Relaxed crystal structures

CuBe2 (I4/mmm), relaxed in r2SCAN:
{"group": "I4/mmm", "cell": {"a": 2.675, "c": 7.548}, "sites": [["Cu", "2a", 0, 0, 0], ["Be", "4e", 0, 0, 0.3277]]}

TaSi2 (I4/mmm), relaxed in PBEsol:
{"group": "I4/mmm", "cell": {"a": 3.254, "c": 8.156}, "sites": [["Ta", "2a", 0, 0, 0], ["Si", "4e", 0, 0, 0.3317]]}

Hg2Zn (I4/mmm), relaxed in r2SCAN:
{"group": "I4/mmm", "cell": {"a": 3.987, "c": 8.132}, "sites": [["Zn", "2a", 0, 0, 0], ["Hg", "4e", 0, 0, 0.3285]]}

AuBe2 (I4/mmm), relaxed in PBEsol:
{"group": "I4/mmm", "cell": {"a": 2.955, "c": 7.638}, "sites": [["Au", "2a", 0, 0, 0], ["Be", "4e", 0, 0, 0.3245]]}

Au2Be (I4/mmm), relaxed in LDA:
{"group": "I4/mmm", "cell": {"a": 2.877, "c": 9.887}, "sites": [["Be", "2a", 0, 0, 0], ["Au", "4e", 0, 0, 0.3576]]}
